Relaxed structures from a DFT study of Ta((CH3)3CN)(CH3NCH2)(N(CH3)2)2 adsorbed on Si-terminated TaSi2(10-12)

They can include metastable forms and reference structures, such as a clean host or a free molecule. Learned potentials proposed many of the starting structures, and made any amorphous part.

A slab (C10H26N4Si80Ta37), relaxed in rev-vdW-DF2 with the first 60 atoms held:
157
Lattice="14.3049 0 0 -1.4219 14.2341 0 0 0 27.5" pbc="T T F"
Si 10.787 1.638 6
Si 6.519 2.264 6.038
Si -0.297 5.197 6
Si 9.74 5.822 6.038
Si 2.923 8.755 6
Si 12.961 9.381 6.038
Si 6.144 12.314 6
Si 1.877 12.939 6.038
Si 13.721 0.529 6.488
Si 2.636 4.087 6.488
Si 5.857 7.646 6.488
Si 9.078 11.204 6.488
Ta 8.317 0.564 6.88
Si 4.068 1.101 6.86
Ta 11.538 4.123 6.88
Si 7.289 4.66 6.86
Ta 0.454 7.681 6.88
Si 10.509 8.218 6.86
Ta 3.675 11.24 6.88
Si -0.575 11.777 6.86
Ta 0.257 3.004 7.31
Ta 3.478 6.563 7.31
Ta 6.698 10.121 7.31
Ta 9.919 13.68 7.31
Ta 1.67 0.107 7.74
Ta 4.891 3.665 7.74
Ta 8.112 7.224 7.74
Ta 11.332 10.782 7.74
Si 9.069 3.049 7.759
Si 12.289 6.607 7.759
Si 1.205 10.166 7.759
Si 4.426 13.724 7.759
Si 12.182 1.921 8.132
Si 1.098 5.48 8.132
Si 4.319 9.038 8.132
Si 7.539 12.597 8.132
Si 6.761 2.045 8.581
Si 2.493 2.671 8.62
Si 9.981 5.604 8.581
Si 5.714 6.229 8.62
Si 13.202 9.162 8.581
Si 8.935 9.788 8.62
Si 2.118 12.721 8.581
Si 12.156 13.346 8.62
Si 9.695 0.936 9.069
Si 12.915 4.494 9.069
Si 1.831 8.053 9.069
Si 5.052 11.611 9.069
Si 0.042 1.508 9.442
Si 3.263 5.067 9.442
Si 6.483 8.625 9.442
Si 9.704 12.184 9.442
Ta 4.291 0.971 9.461
Ta 7.512 4.53 9.461
Ta 10.733 8.088 9.461
Ta -0.351 11.647 9.461
Ta 10.536 3.411 9.891
Ta -0.548 6.97 9.891
Ta 2.672 10.528 9.891
Ta 5.893 14.087 9.891
Ta 11.946 0.511 10.286
Si 5.045 3.441 10.305
Ta 0.866 4.067 10.295
Ta 4.076 7.628 10.284
Si 11.499 10.568 10.309
Ta 7.328 11.185 10.337
Si 0.406 14.117 10.308
Si 8.287 7.026 10.365
Si 8.18 2.326 10.688
Si 11.392 5.892 10.701
Si 0.315 9.432 10.677
Si 3.537 13.01 10.693
Si 8.121 13.761 11.147
Si 2.693 2.443 11.236
Si 12.779 3.077 11.169
Si 1.691 6.631 11.159
Si 4.934 10.21 11.151
Si 12.376 13.14 11.238
Si 5.899 6.038 11.288
Si 9.18 9.552 11.302
Si 5.641 1.349 11.715
Si 8.869 4.933 11.721
Si 1.031 12.044 11.709
Si 12.036 8.473 11.79
Ta 0.287 1.404 12.025
Ta 3.498 4.954 12.011
Ta 9.952 12.134 11.994
Ta 6.729 8.532 12.071
Si 2.489 9.033 12.144
Si 10.411 1.909 12.188
Si 13.656 5.444 12.152
Si 5.76 12.581 12.225
Ta 3.32 0.224 12.381
Ta 6.533 3.769 12.367
Ta 13.028 10.913 12.354
Ta 9.713 7.317 12.57
Ta 7.904 0.916 12.82
Ta 11.131 4.448 12.819
Ta 0.053 8.025 12.815
Ta 3.299 11.567 12.789
Si 12.225 0.262 12.929
Si 4.259 7.399 12.883
Si 1.154 3.799 12.95
Si 7.595 10.993 12.978
Si 4.122 2.651 13.213
Si 10.698 10.012 13.238
Si -0.49 13.336 13.229
Si 7.225 6.212 13.444
Si 8.172 13.407 13.547
Si 12.751 2.621 13.572
Si 8.87 3.29 13.56
Si 1.65 6.165 13.563
Si 12.189 6.738 13.563
Si 1.031 10.424 13.609
Si 4.232 13.959 13.618
Si 4.877 9.652 13.665
N 9.545 7.987 14.754
Ta 7.402 8.575 14.893
C 10.498 9.113 14.899
H 5.456 4.332 15.052
H 11.518 8.703 15.06
N 6.966 6.691 15.245
H 9.082 11.534 15.28
N 5.246 9.413 15.491
H 4.471 5.689 15.601
H 9.401 6.043 15.598
H 7.936 4.136 15.659
H 4.179 7.584 15.743
H 5.904 11.443 15.653
C 9.848 7.013 15.826
H 3.165 9.052 15.844
H 10.277 9.737 15.776
C 5.267 4.996 15.907
H 10.941 6.869 15.902
H 4.183 11.182 16.033
C 4.149 8.618 16.1
C 5.197 10.756 16.132
N 8.009 9.981 16.248
C 6.556 5.71 16.321
C 8.636 11.292 16.252
H 7.902 12.085 16.506
C 7.613 4.625 16.587
H 4.894 4.374 16.735
H 9.486 7.376 16.807
H 9.441 11.346 17.011
H 8.496 5.018 17.108
H 7.165 3.847 17.224
H 4.247 8.633 17.198
H 5.434 10.665 17.201
H 5.598 7.219 17.603
C 7.734 9.6 17.63
C 6.344 6.42 17.662
H 7.021 8.769 17.684
H 7.291 6.825 18.043
H 8.658 9.293 18.159
H 7.301 10.445 18.197
H 5.985 5.684 18.396

A slab (C10H26N4Si80Ta37), relaxed in rev-vdW-DF2 with the first 60 atoms held:
157
Lattice="14.3049 0 0 -1.4219 14.2341 0 0 0 27.5" pbc="T T F"
Si 10.787 1.638 6
Si 6.519 2.264 6.038
Si -0.297 5.197 6
Si 9.74 5.822 6.038
Si 2.923 8.755 6
Si 12.961 9.381 6.038
Si 6.144 12.314 6
Si 1.877 12.939 6.038
Si 13.721 0.529 6.488
Si 2.636 4.087 6.488
Si 5.857 7.646 6.488
Si 9.078 11.204 6.488
Ta 8.317 0.564 6.88
Si 4.068 1.101 6.86
Ta 11.538 4.123 6.88
Si 7.289 4.66 6.86
Ta 0.454 7.681 6.88
Si 10.509 8.218 6.86
Ta 3.675 11.24 6.88
Si -0.575 11.777 6.86
Ta 0.257 3.004 7.31
Ta 3.478 6.563 7.31
Ta 6.698 10.121 7.31
Ta 9.919 13.68 7.31
Ta 1.67 0.107 7.74
Ta 4.891 3.665 7.74
Ta 8.112 7.224 7.74
Ta 11.332 10.782 7.74
Si 9.069 3.049 7.759
Si 12.289 6.607 7.759
Si 1.205 10.166 7.759
Si 4.426 13.724 7.759
Si 12.182 1.921 8.132
Si 1.098 5.48 8.132
Si 4.319 9.038 8.132
Si 7.539 12.597 8.132
Si 6.761 2.045 8.581
Si 2.493 2.671 8.62
Si 9.981 5.604 8.581
Si 5.714 6.229 8.62
Si 13.202 9.162 8.581
Si 8.935 9.788 8.62
Si 2.118 12.721 8.581
Si 12.156 13.346 8.62
Si 9.695 0.936 9.069
Si 12.915 4.494 9.069
Si 1.831 8.053 9.069
Si 5.052 11.611 9.069
Si 0.042 1.508 9.442
Si 3.263 5.067 9.442
Si 6.483 8.625 9.442
Si 9.704 12.184 9.442
Ta 4.291 0.971 9.461
Ta 7.512 4.53 9.461
Ta 10.733 8.088 9.461
Ta -0.351 11.647 9.461
Ta 10.536 3.411 9.891
Ta -0.548 6.97 9.891
Ta 2.672 10.528 9.891
Ta 5.893 14.087 9.891
Ta 11.955 0.523 10.307
Si 5.029 3.443 10.299
Ta 0.857 4.075 10.309
Si 8.266 7.018 10.319
Ta 4.086 7.635 10.3
Si 11.485 10.58 10.304
Ta 7.304 11.19 10.297
Si 0.4 14.122 10.316
Si 8.178 2.316 10.681
Si 11.406 5.882 10.693
Si 0.322 9.447 10.688
Si 3.535 13.005 10.696
Si 12.779 3.139 11.209
Si 1.695 6.64 11.167
Si 9.147 9.571 11.238
Si 4.91 10.196 11.163
Si 12.381 13.125 11.226
Si 8.141 13.768 11.185
Si 2.692 2.457 11.27
Si 5.898 6.037 11.31
Si 5.643 1.358 11.708
Si 8.91 4.891 11.66
Si 12.109 8.519 11.65
Si 1.01 12.036 11.704
Ta 0.267 1.409 12.031
Ta 3.502 4.965 12.031
Ta 6.731 8.536 12.016
Ta 9.936 12.069 12.022
Si 10.401 1.944 12.215
Si 13.616 5.484 12.222
Si 2.542 9.053 12.216
Si 5.763 12.597 12.202
Ta 6.539 3.782 12.335
Ta 3.321 0.228 12.386
Ta 9.786 7.348 12.366
Ta 12.988 10.909 12.38
Ta 7.91 0.916 12.824
Ta 0.057 8.057 12.832
Ta 3.269 11.599 12.839
Si 12.257 0.12 12.925
Si 4.339 7.402 12.943
Si 7.588 10.914 12.946
Si 1.121 3.829 12.953
Ta 11.105 4.558 12.951
Si 4.168 2.669 13.237
Si 10.577 9.777 13.226
Si -0.496 13.34 13.239
Si 7.516 6.246 13.305
Si 12.098 7.001 13.525
Si 12.57 2.354 13.568
Si 8.757 3.334 13.578
Si 1.698 6.233 13.572
Si 4.927 9.803 13.568
Si 1.005 10.45 13.619
Si 8.053 13.27 13.574
Si 4.224 13.991 13.611
N 11.559 4.296 15.194
N 7.517 6.137 15.196
C 11.856 2.83 15.295
H 10.919 2.252 15.356
H 6.362 4.348 15.352
H 13.65 4.702 15.368
H 8.254 8.135 15.37
H 5.412 5.863 15.46
H 6.494 7.971 15.591
Ta 9.569 5.063 15.72
C 6.362 5.375 15.745
H 10.583 7.948 15.689
C 12.694 4.983 15.848
H 12.6 6.075 15.784
C 7.47 7.499 15.801
H 8.623 1.143 16.06
H 12.461 2.603 16.19
H 7.043 1.935 16.251
C 7.918 1.554 16.798
N 8.992 3.748 16.767
H 6.436 5.34 16.842
C 10.632 7.74 16.768
H 12.738 4.696 16.915
H 7.605 7.425 16.89
N 10.129 6.407 17.085
H 11.683 7.856 17.091
H 10.034 8.512 17.289
H 7.587 0.731 17.45
H 10.529 1.691 17.645
C 8.574 2.663 17.631
H 6.647 3.548 18.153
C 9.808 2.105 18.363
C 10.153 6.208 18.531
C 7.556 3.194 18.658
H 9.801 5.206 18.79
H 10.31 2.893 18.944
H 11.18 6.338 18.921
H 9.515 6.957 19.038
H 9.508 1.302 19.054
H 7.976 4.022 19.246
H 7.27 2.389 19.35

A slab (C10H26N4Si80Ta37), relaxed in rev-vdW-DF2 with the first 60 atoms held:
157
Lattice="14.3049 0 0 -1.4219 14.2341 0 0 0 27.5" pbc="T T F"
Si 10.787 1.638 6
Si 6.519 2.264 6.038
Si -0.297 5.197 6
Si 9.74 5.822 6.038
Si 2.923 8.755 6
Si 12.961 9.381 6.038
Si 6.144 12.314 6
Si 1.877 12.939 6.038
Si 13.721 0.529 6.488
Si 2.636 4.087 6.488
Si 5.857 7.646 6.488
Si 9.078 11.204 6.488
Ta 8.317 0.564 6.88
Si 4.068 1.101 6.86
Ta 11.538 4.123 6.88
Si 7.289 4.66 6.86
Ta 0.454 7.681 6.88
Si 10.509 8.218 6.86
Ta 3.675 11.24 6.88
Si -0.575 11.777 6.86
Ta 0.257 3.004 7.31
Ta 3.478 6.563 7.31
Ta 6.698 10.121 7.31
Ta 9.919 13.68 7.31
Ta 1.67 0.107 7.74
Ta 4.891 3.665 7.74
Ta 8.112 7.224 7.74
Ta 11.332 10.782 7.74
Si 9.069 3.049 7.759
Si 12.289 6.607 7.759
Si 1.205 10.166 7.759
Si 4.426 13.724 7.759
Si 12.182 1.921 8.132
Si 1.098 5.48 8.132
Si 4.319 9.038 8.132
Si 7.539 12.597 8.132
Si 6.761 2.045 8.581
Si 2.493 2.671 8.62
Si 9.981 5.604 8.581
Si 5.714 6.229 8.62
Si 13.202 9.162 8.581
Si 8.935 9.788 8.62
Si 2.118 12.721 8.581
Si 12.156 13.346 8.62
Si 9.695 0.936 9.069
Si 12.915 4.494 9.069
Si 1.831 8.053 9.069
Si 5.052 11.611 9.069
Si 0.042 1.508 9.442
Si 3.263 5.067 9.442
Si 6.483 8.625 9.442
Si 9.704 12.184 9.442
Ta 4.291 0.971 9.461
Ta 7.512 4.53 9.461
Ta 10.733 8.088 9.461
Ta -0.351 11.647 9.461
Ta 10.536 3.411 9.891
Ta -0.548 6.97 9.891
Ta 2.672 10.528 9.891
Ta 5.893 14.087 9.891
Ta 11.945 0.511 10.29
Si 5.043 3.438 10.308
Ta 0.869 4.07 10.297
Si 8.29 7.014 10.348
Ta 4.082 7.639 10.294
Si 11.496 10.567 10.311
Ta 7.323 11.181 10.329
Si 0.404 14.12 10.309
Si 8.18 2.325 10.693
Si 11.396 5.894 10.7
Si 0.314 9.435 10.681
Si 3.535 13.014 10.687
Si 4.933 10.215 11.147
Si 2.697 2.45 11.248
Si 12.78 3.077 11.169
Si 5.91 6.015 11.226
Si 1.695 6.64 11.162
Si 12.37 13.139 11.24
Si 8.12 13.761 11.161
Si 9.149 9.533 11.33
Si 5.646 1.351 11.713
Si 8.871 4.926 11.714
Si 1.019 12.05 11.706
Si 12.034 8.473 11.79
Ta 0.286 1.405 12.025
Ta 3.504 4.962 12.014
Ta 9.944 12.123 12.005
Ta 6.701 8.513 12.056
Si 10.403 1.914 12.199
Si 13.663 5.445 12.153
Si 2.504 9.034 12.171
Si 5.755 12.585 12.226
Ta 3.32 0.23 12.382
Ta 6.537 3.78 12.373
Ta 13.019 10.914 12.359
Ta 9.718 7.302 12.575
Ta 7.905 0.917 12.834
Ta 11.134 4.449 12.819
Ta 0.053 8.027 12.817
Ta 3.284 11.583 12.78
Si 12.219 0.261 12.932
Si 4.285 7.4 12.904
Si 1.155 3.806 12.951
Si 7.574 10.966 12.965
Si 4.142 2.663 13.226
Si 7.262 6.206 13.244
Si 10.684 9.99 13.243
Si -0.496 13.338 13.23
Si 12.75 2.618 13.573
Si 8.87 3.306 13.592
Si 1.67 6.184 13.566
Si 12.2 6.737 13.563
Si 4.868 9.697 13.632
Si 1.022 10.431 13.606
Si 8.167 13.39 13.565
Si 4.226 13.963 13.618
N 9.531 7.945 14.785
C 10.459 9.098 14.91
H 5.332 5.031 15.147
H 11.486 8.714 15.101
Ta 7.379 8.472 15.217
N 5.315 9.541 15.437
H 8.54 11.373 15.54
H 6.057 11.545 15.522
H 9.396 6.008 15.661
H 4.16 7.777 15.725
H 10.995 6.77 15.802
C 9.905 6.961 15.833
H 10.221 9.745 15.766
H 7.775 4.428 15.93
H 4.354 11.359 16.002
N 6.872 7.005 16.116
C 4.255 8.782 16.148
H 3.284 9.303 16.052
C 5.353 10.892 16.053
C 5.149 5.239 16.209
H 4.278 5.904 16.288
C 8.475 11.056 16.59
H 4.892 4.289 16.703
N 8.008 9.676 16.711
H 9.657 7.346 16.838
C 7.492 4.766 16.937
C 6.398 5.845 16.869
H 9.475 11.178 17.047
H 5.659 10.799 17.106
H 7.795 11.752 17.117
H 4.514 8.707 17.215
H 7.111 3.894 17.49
H 8.388 5.137 17.454
C 8.036 9.3 18.12
C 6.048 6.264 18.311
H 5.347 7.109 18.329
H 7.721 8.264 18.252
H 9.057 9.42 18.534
H 7.37 9.954 18.718
H 5.572 5.413 18.822
H 6.947 6.534 18.881

A slab (C10H26N4Si80Ta37), relaxed in rev-vdW-DF2 with the first 60 atoms held:
157
Lattice="14.3049 0 0 -1.4219 14.2341 0 0 0 27.5" pbc="T T F"
Si 10.787 1.638 6
Si 6.519 2.264 6.038
Si -0.297 5.197 6
Si 9.74 5.822 6.038
Si 2.923 8.755 6
Si 12.961 9.381 6.038
Si 6.144 12.314 6
Si 1.877 12.939 6.038
Si 13.721 0.529 6.488
Si 2.636 4.087 6.488
Si 5.857 7.646 6.488
Si 9.078 11.204 6.488
Ta 8.317 0.564 6.88
Si 4.068 1.101 6.86
Ta 11.538 4.123 6.88
Si 7.289 4.66 6.86
Ta 0.454 7.681 6.88
Si 10.509 8.218 6.86
Ta 3.675 11.24 6.88
Si -0.575 11.777 6.86
Ta 0.257 3.004 7.31
Ta 3.478 6.563 7.31
Ta 6.698 10.121 7.31
Ta 9.919 13.68 7.31
Ta 1.67 0.107 7.74
Ta 4.891 3.665 7.74
Ta 8.112 7.224 7.74
Ta 11.332 10.782 7.74
Si 9.069 3.049 7.759
Si 12.289 6.607 7.759
Si 1.205 10.166 7.759
Si 4.426 13.724 7.759
Si 12.182 1.921 8.132
Si 1.098 5.48 8.132
Si 4.319 9.038 8.132
Si 7.539 12.597 8.132
Si 6.761 2.045 8.581
Si 2.493 2.671 8.62
Si 9.981 5.604 8.581
Si 5.714 6.229 8.62
Si 13.202 9.162 8.581
Si 8.935 9.788 8.62
Si 2.118 12.721 8.581
Si 12.156 13.346 8.62
Si 9.695 0.936 9.069
Si 12.915 4.494 9.069
Si 1.831 8.053 9.069
Si 5.052 11.611 9.069
Si 0.042 1.508 9.442
Si 3.263 5.067 9.442
Si 6.483 8.625 9.442
Si 9.704 12.184 9.442
Ta 4.291 0.971 9.461
Ta 7.512 4.53 9.461
Ta 10.733 8.088 9.461
Ta -0.351 11.647 9.461
Ta 10.536 3.411 9.891
Ta -0.548 6.97 9.891
Ta 2.672 10.528 9.891
Ta 5.893 14.087 9.891
Ta 11.949 0.518 10.302
Si 5.051 3.442 10.305
Ta 0.867 4.087 10.306
Si 8.274 6.999 10.304
Si 11.483 10.559 10.308
Ta 7.306 11.191 10.297
Si 0.398 14.121 10.311
Ta 4.097 7.643 10.351
Si 8.178 2.325 10.695
Si 11.403 5.881 10.696
Si 0.311 9.442 10.682
Si 3.526 13.013 10.702
Si 1.7 6.631 11.135
Si 4.919 10.185 11.126
Si 12.776 3.089 11.171
Si 5.922 6.007 11.245
Si 8.137 13.755 11.163
Si 2.683 2.467 11.271
Si 9.139 9.571 11.251
Si 12.363 13.145 11.255
Si 5.641 1.354 11.71
Si 8.872 4.909 11.699
Si 12.075 8.485 11.716
Si 1.007 12.043 11.741
Ta 0.283 1.416 12.028
Ta 3.515 4.978 12.027
Ta 6.726 8.518 12.005
Ta 9.94 12.082 12.034
Si 10.405 1.928 12.213
Si 13.604 5.458 12.216
Si 2.508 9.008 12.186
Si 5.746 12.604 12.185
Ta 3.306 0.233 12.385
Ta 6.537 3.784 12.379
Ta 9.759 7.343 12.38
Ta 12.955 10.92 12.386
Ta 7.897 0.911 12.833
Ta 11.123 4.472 12.836
Ta 0.054 7.987 12.761
Ta 3.309 11.545 12.803
Si 12.213 0.285 12.94
Si 1.133 3.895 12.944
Si 7.559 11.006 12.921
Si 4.371 7.477 13.045
Si 4.155 2.66 13.221
Si 7.383 6.221 13.197
Si 10.576 9.785 13.235
Si -0.52 13.361 13.251
Si 0.919 10.308 13.547
Si 12.787 2.676 13.578
Si 8.856 3.321 13.618
Si 1.864 6.355 13.641
Si 12.096 6.872 13.621
Si 5.214 9.983 13.64
Si 8.169 13.397 13.576
Si 4.217 13.977 13.619
H 2.84 11.637 14.887
C 1.915 10.979 15.071
H 4.053 5.215 15.372
H 6.525 7.769 15.369
N 2.295 6.412 15.459
H 7.51 9.251 15.469
N 5.404 9.581 15.461
H 1.238 11.716 15.54
Ta 3.484 8.398 15.641
H 2.55 4.311 15.706
C 6.584 8.766 15.828
C 3.095 5.249 15.911
H 0.416 7.312 15.898
H 4.657 11.526 15.921
N 2.288 9.932 16.036
H 6.41 11.324 16.148
H 0.484 5.557 16.211
C 1.055 6.501 16.277
C 5.43 10.829 16.267
H 6.628 8.658 16.92
H 3.288 5.327 16.988
H 1.317 6.694 17.327
N 3.924 7.902 17.304
H 0.634 10.321 17.297
H 5.264 10.595 17.328
C 1.735 10.245 17.358
H 2.123 11.214 17.722
H 5.116 5.521 18.024
H 6.344 6.803 17.985
H 1.997 9.459 18.072
C 5.472 6.426 18.535
C 4.365 7.493 18.624
H 2.777 6.011 18.95
H 5.808 9.119 18.904
C 3.172 6.923 19.418
C 4.904 8.721 19.385
H 4.149 9.519 19.424
H 5.801 6.14 19.546
H 2.359 7.659 19.489
H 3.492 6.666 20.439
H 5.167 8.44 20.416
